Relaxed point defects in WO3 (P-1)

Each is one defect in a periodic cell, named by the atoms that it adds and removes. Nearby atoms may have rearranged, and its site needn't be the most stable one. Unless it was free, the lattice is the bulk crystal's, which may come from another functional.

One interstitial Na atom (NaO48W16, charge +1), loosely relaxed in r2SCAN:
65
Lattice="7.2555 -7.5415 -0.0012 -7.4664 -7.5079 0.0279 7.2525 -0.1609 -7.7466" pbc="T T T"
O 5.025 -11.28 -7.678
O 8.714 -7.452 -7.67
O 1.375 -7.439 -7.666
O 5.113 -3.763 -7.698
W 8.991 -11.264 -6.062
W 5.324 -7.576 -6.056
W 12.658 -7.561 -6.061
O 10.832 -7.422 -6.059
W 9.123 -3.764 -6.063
O 5.517 -13.305 -5.987
O 7.123 -11.184 -6.014
O 1.899 -9.495 -5.994
O 9.257 -9.494 -5.993
O 3.486 -7.408 -6.011
O 5.612 -5.796 -6.007
O 7.228 -3.653 -6.043
O 3.432 -11.718 -5.559
O 5.054 -9.548 -5.559
O 1.42 -5.732 -5.594
O 8.758 -5.738 -5.601
O 3.527 -4.195 -5.581
W 5.411 -3.78 -5.591
O 5.149 -2.011 -5.598
W 5.285 -11.329 -5.522
O 7.158 -7.958 -5.509
O -0.212 -7.947 -5.512
W 1.575 -7.523 -5.538
W 8.951 -7.517 -5.516
O 1.4 -11.114 -3.903
O -2.256 -7.425 -3.882
O 5.098 -7.426 -3.86
O 5.593 -4.105 -3.862
O 1.51 -3.613 -3.895
O 5.525 -11.612 -3.805
O 1.936 -7.698 -3.814
O 9.287 -7.723 -3.802
Na 3.56 -5.673 -3.814
W 1.636 -11.126 -2.16
O 3.499 -11.045 -2.17
O -1.753 -9.493 -2.155
W -1.936 -7.711 -2.178
O -0.145 -7.289 -2.154
O 7.229 -7.299 -2.161
O 3.595 -3.563 -2.19
O 5.632 -9.509 -2.145
W 5.451 -7.74 -2.147
O 1.999 -5.652 -2.086
W 1.712 -3.59 -2.139
O 1.905 -13.148 -2.047
O 1.38 -9.378 -1.791
O 1.492 -1.852 -1.793
O -0.189 -11.589 -1.704
W -5.586 -7.342 -1.657
O -2.244 -5.725 -1.68
O 5.109 -5.722 -1.725
O -0.087 -4.075 -1.687
W -1.954 -3.966 -1.665
W -2.04 -11.457 -1.64
O -3.814 -7.826 -1.625
O 3.538 -7.834 -1.642
W 1.745 -7.398 -1.649
O 2.022 -3.88 -0.051
O 1.908 -11.373 -0.045
O -1.705 -7.756 -0.015
O 5.651 -7.738 -0.029

One interstitial F atom (FO48W16, charge -1), loosely relaxed in r2SCAN:
65
Lattice="7.2555 -7.5415 -0.0012 -7.4664 -7.5079 0.0279 7.2525 -0.1609 -7.7466" pbc="T T T"
O 5.01 -11.365 -7.689
O 1.374 -7.558 -7.66
O 8.749 -7.518 -7.691
O 5.112 -3.844 -7.714
O 7.137 -11.202 -6.056
W 9.007 -11.221 -6.079
W 12.594 -7.867 -6.056
O 10.83 -7.406 -6.065
O 7.211 -3.608 -6.067
O 5.497 -13.377 -5.956
W 1.627 -11.166 -6.026
W 5.18 -7.84 -6.009
O 3.433 -7.454 -5.986
O 1.674 -5.651 -6.037
O 1.865 -9.42 -5.873
O 9.232 -9.443 -5.884
O 5.58 -5.835 -5.942
O -0.218 -8.075 -5.654
O 8.769 -5.681 -5.703
W 5.311 -11.62 -5.568
O 5.076 -9.605 -5.616
W 5.421 -4.075 -5.569
O 5.114 -2.066 -5.642
O 3.44 -11.653 -5.538
O 7.138 -7.87 -5.532
W 8.906 -7.457 -5.54
O 3.565 -4.075 -5.524
W 1.437 -7.335 -5.389
F 0.31 -6.208 -4.273
O 1.379 -11.195 -3.899
O -2.203 -7.517 -3.881
O 5.098 -7.519 -3.88
O 1.508 -3.685 -3.922
O 5.57 -11.668 -3.828
O 2.055 -7.75 -3.766
O 9.255 -7.599 -3.816
O 5.7 -4.129 -3.826
W 1.668 -11.137 -2.161
O 3.529 -11.078 -2.23
W 5.436 -7.759 -2.167
W -1.919 -7.739 -2.152
O 7.222 -7.31 -2.154
W 1.767 -3.623 -2.184
O 3.628 -3.556 -2.215
O -1.728 -9.526 -2.097
O 5.653 -9.544 -2.134
O -0.134 -7.344 -2.071
O 2.032 -5.647 -2.008
O 1.913 -13.149 -1.927
O 1.398 -9.391 -1.87
O 1.499 -1.872 -1.896
O -0.16 -11.609 -1.65
W -2.016 -11.504 -1.666
O -3.819 -7.857 -1.668
W 1.79 -7.397 -1.685
O -2.222 -5.754 -1.724
O 5.137 -5.764 -1.732
O -0.057 -4.096 -1.681
W -1.912 -3.983 -1.69
O 3.57 -7.884 -1.609
W -5.597 -7.372 -1.635
O 2.001 -11.149 -0.079
O -1.779 -7.78 -0.003
O 5.621 -7.81 -0.049
O 2.058 -3.736 -0.048

One interstitial F atom (FO48W16, charge +1), loosely relaxed in r2SCAN:
65
Lattice="7.2555 -7.5415 -0.0012 -7.4664 -7.5079 0.0279 7.2525 -0.1609 -7.7466" pbc="T T T"
O 4.985 -11.38 -7.721
O 1.384 -7.318 -7.717
O 5.084 -3.859 -7.715
O 7.121 -11.214 -6.115
W 8.963 -11.236 -6.114
O 9.215 -9.47 -6.106
W 5.294 -7.858 -6.076
W 12.653 -7.869 -6.094
O 3.485 -7.416 -6.099
O 10.851 -7.43 -6.12
O 7.221 -3.663 -6.089
O 5.489 -13.365 -5.964
O 1.861 -9.463 -6.036
O 5.573 -5.829 -5.958
W 1.571 -11.201 -5.863
O 5.089 -9.601 -5.684
O 5.18 -2.072 -5.7
W 5.283 -11.627 -5.58
O -0.177 -7.856 -5.589
O 7.178 -7.861 -5.612
W 8.991 -7.481 -5.564
W 1.625 -7.427 -5.556
O 8.814 -5.701 -5.552
W 5.349 -4.092 -5.587
O 3.421 -11.637 -5.53
O 1.458 -5.652 -5.542
O 3.498 -4.104 -5.496
O 1.355 -11.03 -3.909
F 7.621 -9.963 -3.866
O 9.301 -7.763 -3.857
O 1.927 -7.739 -3.852
O -2.252 -7.519 -3.931
O 5.115 -7.546 -3.942
O 5.685 -4.1 -3.861
O 1.423 -3.393 -3.865
O 5.541 -11.67 -3.846
O 1.874 -13.129 -2.158
O 3.506 -11.068 -2.233
W 5.417 -7.751 -2.223
W -1.945 -7.732 -2.214
O 7.242 -7.383 -2.229
O -0.134 -7.336 -2.216
O 1.967 -5.601 -2.186
O 3.612 -3.571 -2.244
W 1.688 -11.091 -2.127
O -1.762 -9.518 -2.131
O 5.57 -9.536 -2.128
O 5.188 -5.76 -1.789
O -2.198 -5.743 -1.757
W 1.846 -3.607 -1.798
O -0.15 -11.576 -1.665
W -1.985 -11.499 -1.687
O 1.427 -9.372 -1.743
O -3.818 -7.787 -1.681
O 3.539 -7.794 -1.699
W -5.608 -7.301 -1.701
W 1.748 -7.327 -1.725
W -1.898 -3.977 -1.689
O -0.062 -4.042 -1.688
O 1.575 -1.866 -1.629
O 1.979 -11.425 -0.077
O -1.7 -7.775 -0.063
O 5.667 -7.793 -0.08
O 1.493 -7.179 0.003
O 2.074 -3.947 0.001

One interstitial F atom (FO48W16, atomic moments summing to 0.9 μB), loosely relaxed in r2SCAN:
65
Lattice="7.2555 -7.5415 -0.0012 -7.4664 -7.5079 0.0279 7.2525 -0.1609 -7.7466" pbc="T T T"
O 5.017 -11.369 -7.679
O 1.361 -7.518 -7.664
O 8.707 -7.426 -7.682
O 5.117 -3.85 -7.705
W 9.001 -11.16 -6.06
W 12.581 -7.866 -6.054
O 10.825 -7.37 -6.094
W 9.079 -3.701 -6.057
O 7.207 -3.593 -6.051
O 7.14 -11.172 -6.032
O 9.26 -9.407 -5.974
W 5.202 -7.837 -6.017
O 3.431 -7.407 -6.026
O 1.537 -5.699 -5.981
O 5.521 -13.379 -5.937
O 1.897 -9.441 -5.94
O 5.597 -5.832 -5.934
O 5.075 -2.066 -5.656
W 5.299 -11.624 -5.566
O 5.053 -9.592 -5.629
O -0.215 -8.097 -5.582
O 8.748 -5.661 -5.627
W 5.402 -4.078 -5.571
O 3.432 -11.666 -5.539
O 7.146 -7.878 -5.515
W 8.913 -7.44 -5.534
O 3.529 -4.127 -5.538
W 1.497 -7.529 -5.414
F 0.468 -6.12 -4.351
O 1.386 -11.111 -3.888
O -2.239 -7.517 -3.888
O 5.075 -7.52 -3.883
O 1.521 -3.619 -3.935
O 5.56 -11.657 -3.829
O 2.044 -7.851 -3.773
O 9.289 -7.651 -3.828
O 5.669 -4.115 -3.83
O 3.524 -11.084 -2.207
W 5.44 -7.752 -2.174
W -1.916 -7.734 -2.166
O -0.121 -7.345 -2.155
O 7.227 -7.329 -2.186
W 1.77 -3.62 -2.186
O 3.623 -3.561 -2.198
W 1.669 -11.13 -2.149
O -1.739 -9.519 -2.093
O 5.631 -9.537 -2.125
O 2.023 -5.654 -2.066
O 1.898 -13.154 -1.986
O 1.516 -1.875 -1.85
O 1.415 -9.393 -1.766
O -0.162 -11.604 -1.661
W -2.013 -11.504 -1.657
W 1.785 -7.39 -1.658
O -2.205 -5.752 -1.725
O 5.15 -5.765 -1.729
O -0.055 -4.086 -1.697
W -1.909 -3.981 -1.682
O 3.562 -7.853 -1.584
O -3.811 -7.835 -1.64
W -5.591 -7.369 -1.643
O 1.984 -11.269 -0.042
O -1.737 -7.768 -0.002
O 5.654 -7.804 -0.034
O 2.038 -3.807 -0.041

One interstitial Ag atom (AgO48W16, charge +1), loosely relaxed in r2SCAN:
65
Lattice="7.2555 -7.5415 -0.0012 -7.4664 -7.5079 0.0279 7.2525 -0.1609 -7.7466" pbc="T T T"
O 4.987 -11.288 -7.687
O 1.347 -7.425 -7.692
O 8.677 -7.444 -7.687
O 5.069 -3.794 -7.712
W 8.958 -11.26 -6.086
O 7.1 -11.193 -6.063
W 5.301 -7.585 -6.081
W 12.63 -7.567 -6.082
O 3.463 -7.446 -6.067
O 10.807 -7.422 -6.094
W 9.101 -3.773 -6.084
O 7.209 -3.665 -6.092
O 5.492 -13.306 -5.991
O 1.866 -9.504 -6.03
O 9.223 -9.49 -6.028
O 5.581 -5.796 -6.002
O 5.136 -2.008 -5.653
O 5.044 -9.55 -5.593
W 1.548 -7.532 -5.566
O 1.394 -5.737 -5.618
O 8.743 -5.741 -5.602
O 3.505 -4.151 -5.572
W 5.4 -3.784 -5.604
O 3.412 -11.711 -5.543
W 5.259 -11.336 -5.539
O 7.137 -7.954 -5.525
O -0.235 -7.949 -5.547
W 8.929 -7.522 -5.53
O 1.358 -11.102 -3.916
O 5.088 -7.473 -3.879
O -2.286 -7.448 -3.911
Ag 3.518 -5.721 -3.862
O 5.64 -4.036 -3.872
O 1.456 -3.582 -3.907
O 5.535 -11.596 -3.823
O 1.887 -7.747 -3.842
O 9.275 -7.746 -3.821
W 1.632 -11.134 -2.18
O 3.485 -11.051 -2.21
W -1.955 -7.706 -2.202
W 5.435 -7.748 -2.152
O -0.165 -7.295 -2.19
O 7.215 -7.316 -2.192
W 1.708 -3.591 -2.159
O 3.579 -3.553 -2.203
O 1.877 -13.151 -2.084
O -1.768 -9.489 -2.147
O 5.614 -9.518 -2.133
O 1.958 -5.659 -2.103
O 1.373 -9.383 -1.785
O 1.483 -1.856 -1.785
O -0.193 -11.577 -1.679
W 1.719 -7.417 -1.659
W -5.604 -7.347 -1.678
O -2.261 -5.73 -1.723
O 5.127 -5.717 -1.738
O -0.102 -4.074 -1.674
W -1.958 -3.97 -1.679
W -2.04 -11.45 -1.649
O -3.831 -7.821 -1.635
O 3.519 -7.827 -1.646
O 1.92 -11.389 -0.059
O 5.64 -7.725 -0.055
O 2.027 -3.908 -0.062
O -1.702 -7.734 -0.042

One interstitial Ag atom (AgO48W16, charge +3), loosely relaxed in r2SCAN:
65
Lattice="7.2555 -7.5415 -0.0012 -7.4664 -7.5079 0.0279 7.2525 -0.1609 -7.7466" pbc="T T T"
O 5.167 -11.305 -7.706
O 8.798 -11.286 -7.701
Ag 7.391 -9.852 -7.691
O 5.853 -8.289 -7.65
O 8.809 -7.55 -7.68
O 5.31 -3.742 -7.7
O 1.402 -7.55 -7.647
W 12.639 -7.87 -6.057
O 3.552 -7.353 -6.12
O 5.65 -13.346 -5.963
O 10.894 -7.311 -6.048
O 5.694 -5.814 -6.025
W 9.067 -3.985 -6.037
O 7.089 -10.89 -5.909
O 1.991 -9.536 -5.865
W 5.285 -7.881 -5.92
O 7.258 -3.529 -5.892
O 9.334 -9.493 -5.767
O 3.545 -4.177 -5.829
W 1.76 -3.987 -5.769
O 3.475 -11.748 -5.682
O 1.407 -5.729 -5.701
O 8.774 -5.722 -5.708
W 5.288 -11.653 -5.55
W 5.487 -4.089 -5.623
O 5.118 -2.042 -5.623
O 4.972 -9.566 -5.48
O -0.154 -7.936 -5.523
O 7.222 -7.893 -5.46
W 1.647 -7.791 -5.55
W 9.051 -7.723 -5.498
O 1.585 -11.184 -3.9
O -2.215 -7.431 -3.883
O 5.164 -7.437 -3.909
O 5.456 -4.187 -3.873
O 1.576 -3.721 -3.902
O 5.452 -11.722 -3.797
O 1.939 -7.702 -3.81
O 9.36 -7.61 -3.766
W 1.684 -11.213 -2.161
O -1.721 -9.498 -2.184
O 5.668 -9.522 -2.209
W 5.463 -7.757 -2.179
W -1.896 -7.719 -2.191
O 7.255 -7.276 -2.134
O -0.118 -7.235 -2.133
W 1.77 -3.585 -2.069
O 3.602 -3.481 -2.115
O 3.494 -10.99 -1.994
O 2.086 -5.617 -1.987
O 1.938 -13.098 -1.863
O -0.207 -11.643 -1.902
O 1.492 -1.841 -1.855
O 1.187 -9.394 -1.753
O -0.047 -4.098 -1.807
O 3.553 -7.909 -1.721
W 1.801 -7.343 -1.692
O 5.1 -5.764 -1.674
W -1.897 -3.979 -1.665
W 5.424 -4.021 -1.726
O -3.774 -7.795 -1.582
W -5.568 -7.366 -1.634
O -2.21 -5.734 -1.587
O 1.921 -3.822 -0.059
O 5.65 -7.84 -0.044

One interstitial Ag atom (AgO48W16, charge +2, atomic moments summing to 0.9 μB), loosely relaxed in r2SCAN:
65
Lattice="7.2555 -7.5415 -0.0012 -7.4664 -7.5079 0.0279 7.2525 -0.1609 -7.7466" pbc="T T T"
O 5.178 -11.319 -7.682
O 8.905 -11.321 -7.722
Ag 7.308 -9.741 -7.704
O 5.705 -8.105 -7.68
O 8.78 -7.597 -7.702
O 5.267 -3.762 -7.677
O 1.381 -7.564 -7.647
O 3.517 -7.323 -6.087
O 10.874 -7.323 -6.065
W 12.625 -7.863 -6.043
O 5.694 -5.802 -5.963
W 9.092 -4.005 -6.049
O 5.623 -13.356 -5.925
O 7.101 -10.985 -5.871
O 1.978 -9.526 -5.853
W 5.253 -7.848 -5.934
W 1.762 -4.001 -5.88
O 7.261 -3.529 -5.922
O 9.319 -9.5 -5.78
O 8.771 -5.741 -5.758
O 3.479 -11.717 -5.67
O 1.394 -5.733 -5.738
O 3.557 -4.177 -5.746
W 1.628 -7.791 -5.556
W 5.504 -4.069 -5.594
O 5.111 -2.038 -5.615
W 5.321 -11.645 -5.525
O 4.992 -9.561 -5.524
O -0.178 -7.93 -5.493
O 7.202 -7.895 -5.478
W 9.027 -7.742 -5.512
O 1.561 -11.245 -3.92
O -2.246 -7.45 -3.867
O 5.143 -7.454 -3.888
O 1.591 -3.726 -3.906
O 5.456 -11.716 -3.771
O 1.953 -7.663 -3.821
O 9.344 -7.611 -3.783
O 5.524 -4.137 -3.838
W 1.691 -11.182 -2.176
O 5.677 -9.53 -2.175
W 5.465 -7.762 -2.167
W -1.911 -7.708 -2.168
O -1.702 -9.489 -2.121
O -0.117 -7.254 -2.146
O 7.251 -7.281 -2.145
W 1.778 -3.596 -2.125
O 3.625 -3.495 -2.107
O 3.516 -11.026 -2.035
O 2.083 -5.629 -1.98
O 1.944 -13.129 -1.876
O 1.318 -9.398 -1.884
O 1.497 -1.851 -1.881
O -0.18 -11.633 -1.847
O -0.042 -4.108 -1.763
W -2.028 -11.527 -1.679
O 3.568 -7.897 -1.693
W 1.804 -7.364 -1.716
O 5.116 -5.764 -1.671
O -3.787 -7.823 -1.591
W -5.574 -7.365 -1.64
O -2.214 -5.741 -1.593
W -1.888 -3.983 -1.647
O 1.955 -3.808 -0.062
O 5.666 -7.829 -0.027

One interstitial B atom (BO48W16, charge +3), loosely relaxed in r2SCAN:
65
Lattice="7.2555 -7.5415 -0.0012 -7.4664 -7.5079 0.0279 7.2525 -0.1609 -7.7466" pbc="T T T"
O 5.076 -11.166 -7.676
O 1.418 -7.487 -7.684
O 8.754 -7.518 -7.71
O 5.182 -3.796 -7.679
O 5.553 -13.279 -6.08
W 5.253 -7.811 -6.119
O 3.481 -7.427 -6.061
O 10.847 -7.396 -6.064
W 9.027 -11.267 -6.037
O 7.093 -11.123 -5.958
O 1.877 -9.494 -5.95
O 9.27 -9.495 -5.976
W 12.643 -7.528 -6.011
W 9.123 -3.752 -6.047
W 5.355 -3.705 -5.865
O 7.188 -3.657 -5.884
O 5.607 -5.888 -5.73
O 1.372 -5.716 -5.655
O 8.738 -5.748 -5.678
O 3.45 -11.723 -5.641
W 5.309 -11.39 -5.591
O 7.117 -7.985 -5.581
O -0.233 -7.948 -5.559
W 8.904 -7.523 -5.561
O 3.532 -4.198 -5.595
O 5.084 -1.995 -5.565
O 4.974 -9.535 -5.484
W 1.56 -7.487 -5.546
B 5.455 -5.82 -4.318
O -2.242 -7.39 -3.956
O 1.489 -11.175 -3.896
O 5.518 -4.538 -3.876
O 1.519 -3.631 -3.916
O 5.474 -11.651 -3.83
O 1.876 -7.665 -3.829
O 9.22 -7.685 -3.843
O 5.21 -7.051 -3.774
O -1.734 -9.555 -2.338
W -1.954 -7.801 -2.251
O 5.621 -9.484 -2.22
O -0.172 -7.318 -2.156
W 1.734 -3.597 -2.172
W 1.595 -11.139 -2.144
O 3.525 -11.045 -2.08
O 7.216 -7.284 -2.087
O 3.605 -3.545 -2.149
O 1.927 -13.163 -2.022
O 1.961 -5.63 -2.035
W 5.443 -7.76 -1.933
O 1.501 -1.854 -1.854
O -0.206 -11.601 -1.761
O 1.394 -9.392 -1.842
O 3.548 -7.834 -1.75
W -1.963 -4.038 -1.831
O -3.788 -7.87 -1.714
W -5.589 -7.356 -1.675
W 1.721 -7.369 -1.705
O -2.249 -5.759 -1.728
O -0.119 -4.051 -1.744
W -2.077 -11.501 -1.627
O 5.118 -5.727 -1.474
O -1.731 -7.826 -0.074
O 1.867 -11.353 -0.028
O 5.628 -7.856 -0.012
O 1.917 -3.817 -0.042

One interstitial Cl atom (ClO48W16, charge -1), loosely relaxed in r2SCAN:
65
Lattice="7.2555 -7.5415 -0.0012 -7.4664 -7.5079 0.0279 7.2525 -0.1609 -7.7466" pbc="T T T"
O 5.009 -11.373 -7.704
O 1.398 -7.459 -7.656
O 8.725 -7.527 -7.682
O 5.114 -3.832 -7.706
O 7.084 -11.123 -6.054
O 9.097 -5.656 -6.069
O 7.231 -3.678 -6.074
W 9.099 -3.68 -6.113
W 8.958 -11.178 -6.048
W 5.224 -7.85 -6.043
W 12.551 -7.85 -6.019
O 10.802 -7.463 -5.993
O 3.448 -7.399 -6.03
O 5.509 -5.841 -6.006
O 5.471 -13.357 -5.932
O 1.851 -9.41 -5.92
O 9.202 -9.429 -5.935
O 7.133 -8.045 -5.7
W 5.299 -11.6 -5.553
O 5.013 -9.587 -5.619
O 1.394 -5.654 -5.644
O 3.511 -4.1 -5.572
W 5.374 -4.076 -5.608
O 5.171 -2.073 -5.639
O 3.457 -11.573 -5.53
O -0.229 -7.851 -5.517
W 1.544 -7.433 -5.512
W 8.824 -7.356 -5.436
Cl 7.486 -5.934 -4.099
O 1.462 -11.091 -3.905
O 5.144 -7.568 -3.873
O -2.274 -7.502 -3.864
O 5.574 -4.079 -3.857
O 1.471 -3.623 -3.922
O 5.573 -11.668 -3.808
O 9.381 -7.789 -3.794
O 1.882 -7.619 -3.791
W 1.666 -11.121 -2.16
O 3.519 -11.082 -2.174
W 1.765 -3.605 -2.184
O 3.62 -3.547 -2.233
O 5.613 -9.573 -2.109
O -1.72 -9.524 -2.115
W 5.409 -7.791 -2.138
W -1.945 -7.746 -2.15
O -0.153 -7.29 -2.136
O 1.926 -13.175 -1.989
O 7.206 -7.435 -1.995
O 2.015 -5.621 -1.984
O 1.505 -1.867 -1.855
O 1.381 -9.386 -1.82
O 5.141 -5.774 -1.751
O -0.176 -11.608 -1.708
W -2.03 -11.51 -1.68
O 3.521 -7.881 -1.669
W 1.741 -7.375 -1.657
O -2.241 -5.758 -1.708
O -0.059 -4.103 -1.672
W -1.911 -3.994 -1.679
O -3.805 -7.879 -1.599
W -5.583 -7.377 -1.648
O 2.09 -3.646 -0.108
O 1.918 -11.296 -0.037
O -1.765 -7.803 -0.036
O 5.557 -7.804 -0.013

One interstitial Cl atom (ClO48W16, charge +1), loosely relaxed in r2SCAN:
65
Lattice="7.2555 -7.5415 -0.0012 -7.4664 -7.5079 0.0279 7.2525 -0.1609 -7.7466" pbc="T T T"
O 5.071 -11.255 -7.685
O 1.457 -7.415 -7.687
O 8.82 -7.399 -7.693
O 5.175 -3.703 -7.693
O 5.546 -13.307 -6.114
W 8.987 -11.266 -6.089
O 9.182 -9.498 -6.125
W 12.687 -7.587 -6.076
O 5.693 -5.87 -6.063
W 9.083 -3.713 -6.067
O 7.086 -11.158 -5.964
O 1.934 -9.466 -6.013
W 5.263 -7.816 -6.035
O 3.488 -7.362 -5.999
O 10.852 -7.39 -5.988
O 7.177 -3.552 -6.009
O 3.545 -4.235 -5.728
O 3.411 -11.738 -5.627
W 5.278 -11.453 -5.555
O -0.2 -7.983 -5.61
O 7.144 -7.982 -5.628
W 8.926 -7.467 -5.582
O 1.357 -5.714 -5.602
O 8.69 -5.701 -5.637
W 5.435 -4.154 -5.622
O 4.97 -9.583 -5.522
W 1.584 -7.48 -5.541
O 5.033 -2 -5.421
Cl 3.899 -1.981 -4.208
O 1.424 -11.076 -3.924
O 5.178 -7.415 -3.914
O -2.047 -7.28 -3.896
O 5.593 -4.243 -3.873
O 1.558 -3.595 -3.93
O 5.465 -11.714 -3.838
O 1.857 -7.712 -3.817
O 9.137 -7.666 -3.85
W 1.614 -11.11 -2.171
O 5.633 -9.517 -2.222
W -1.884 -7.696 -2.185
W 5.446 -7.739 -2.202
W 1.713 -3.608 -2.171
O 1.908 -13.145 -2.099
O 3.499 -11.049 -2.139
O -1.659 -9.471 -2.142
O 7.225 -7.297 -2.094
O 2.029 -5.631 -2.107
O 3.605 -3.564 -2.079
O -0.117 -7.242 -2.044
O -0.182 -11.605 -1.758
O 1.396 -9.372 -1.78
O -0.089 -4.068 -1.766
O 1.53 -1.852 -1.838
O 3.567 -7.854 -1.705
O -3.794 -7.803 -1.747
W 1.793 -7.357 -1.689
W -5.58 -7.331 -1.686
W -1.964 -3.949 -1.66
W -2.051 -11.49 -1.648
O 5.148 -5.75 -1.635
O -2.222 -5.713 -1.602
O 1.83 -11.43 -0.065
O -1.79 -7.859 -0.01
O 5.603 -7.868 -0.015
O 1.928 -3.856 -0.05

One interstitial Cl atom (ClO48W16, charge +3), loosely relaxed in r2SCAN:
65
Lattice="7.2555 -7.5415 -0.0012 -7.4664 -7.5079 0.0279 7.2525 -0.1609 -7.7466" pbc="T T T"
O 4.939 -11.21 -7.709
O 9.514 -11.132 -7.675
Cl 10.806 -10.212 -7.726
O 8.79 -7.774 -7.668
O 1.399 -7.697 -7.638
O 7.141 -11.116 -6.167
O 7.148 -3.596 -6.203
O 5.493 -13.291 -6.063
W 5.37 -7.823 -6.032
O 3.518 -7.385 -6.029
O 10.877 -7.42 -6.021
O 5.603 -5.764 -6.024
W 8.909 -3.958 -6.04
W 5.482 -0.329 -6.002
O 1.473 -5.714 -5.852
O 8.798 -5.726 -5.918
W 5.169 -11.568 -5.825
O 1.877 -9.538 -5.658
O 5.115 -9.551 -5.583
W 1.548 -3.961 -5.615
O 3.423 -11.644 -5.506
O 9.231 -9.525 -5.543
O -0.166 -7.767 -5.514
O 7.193 -7.787 -5.547
W 1.74 -7.744 -5.532
W 9.085 -7.728 -5.511
W 5.353 -4.088 -5.484
O 5.243 -2.054 -5.54
O 3.551 -4.095 -5.383
O 1.22 -11.403 -3.952
O 5.694 -11.657 -3.92
O -2.233 -7.411 -3.88
O 5.147 -7.41 -3.905
O 1.923 -7.505 -3.797
O 9.277 -7.439 -3.788
O 5.787 -4.197 -3.771
O 1.332 -3.92 -3.805
O 3.494 -11.156 -2.409
W 1.68 -11.182 -2.272
O 3.618 -3.587 -2.269
O -1.762 -9.515 -2.204
O 5.55 -9.503 -2.213
W -2.022 -7.741 -2.166
W 5.353 -7.725 -2.194
O -0.154 -7.321 -2.096
O 7.222 -7.298 -2.099
W -1.813 -4.01 -2.129
O 1.467 -9.42 -2.027
W 1.85 -3.609 -1.972
O 1.549 -1.862 -1.979
O -2.188 -5.7 -1.753
O 1.92 -5.615 -1.791
O 1.868 -13.092 -1.727
W -1.924 -11.477 -1.704
O -3.826 -7.795 -1.669
O 3.551 -7.75 -1.707
W 1.663 -7.393 -1.668
O 5.207 -5.703 -1.652
W -5.684 -7.329 -1.629
O -0.107 -3.974 -1.551
O -0.125 -11.517 -1.51
O 5.637 -7.863 -0.001
O -1.707 -7.799 -0.023
O 2.095 -3.642 -0.041
O -2.425 -3.47 -0.033

One interstitial Cl atom (ClO48W16, atomic moments summing to 0.9 μB), loosely relaxed in r2SCAN:
65
Lattice="7.2555 -7.5415 -0.0012 -7.4664 -7.5079 0.0279 7.2525 -0.1609 -7.7466" pbc="T T T"
O 5.011 -11.375 -7.703
O 1.347 -7.451 -7.659
O 8.725 -7.492 -7.687
O 5.113 -3.84 -7.706
W 5.224 -7.843 -6.056
O 3.454 -7.372 -6.068
O 10.805 -7.42 -6.063
W 9.078 -3.673 -6.09
W 8.94 -11.212 -6.049
O 7.081 -11.114 -6.042
O 9.239 -9.45 -5.969
O 1.875 -9.415 -5.954
W 12.57 -7.837 -6.045
O 5.573 -5.833 -5.972
O 7.217 -3.646 -6.041
O 5.492 -13.351 -5.924
O 8.909 -5.693 -5.884
O 4.979 -9.586 -5.654
O 7.148 -8.076 -5.655
O 5.132 -2.054 -5.673
W 5.275 -11.596 -5.559
O 1.379 -5.66 -5.626
O 3.499 -4.136 -5.569
W 5.35 -4.065 -5.612
O 3.423 -11.642 -5.549
O -0.224 -7.872 -5.505
W 1.551 -7.442 -5.514
W 8.877 -7.492 -5.448
Cl 7.513 -5.976 -4.001
O 1.45 -11.089 -3.897
O 5.104 -7.572 -3.888
O -2.289 -7.503 -3.876
O 5.581 -4.065 -3.863
O 1.48 -3.585 -3.912
O 5.542 -11.637 -3.816
O 9.425 -7.846 -3.801
O 1.911 -7.644 -3.803
O 3.521 -11.054 -2.168
W 5.384 -7.778 -2.157
W -1.93 -7.736 -2.168
O -0.141 -7.28 -2.166
W 1.764 -3.593 -2.172
O 3.615 -3.526 -2.21
W 1.673 -11.113 -2.148
O -1.715 -9.512 -2.119
O 5.635 -9.545 -2.094
O 7.229 -7.35 -2.148
O 1.961 -13.179 -1.982
O 2.018 -5.62 -2.018
O 1.389 -9.379 -1.802
O 5.138 -5.761 -1.767
O 1.488 -1.86 -1.803
O -0.171 -11.608 -1.709
W -2.026 -11.499 -1.68
O 3.535 -7.869 -1.657
W 1.739 -7.362 -1.664
O -2.242 -5.753 -1.722
O -0.065 -4.101 -1.689
W -1.91 -3.994 -1.682
O -3.792 -7.872 -1.567
W -5.555 -7.38 -1.628
O 2.052 -3.735 -0.076
O 1.91 -11.325 -0.031
O -1.724 -7.78 -0.038
O 5.629 -7.771 -0.034
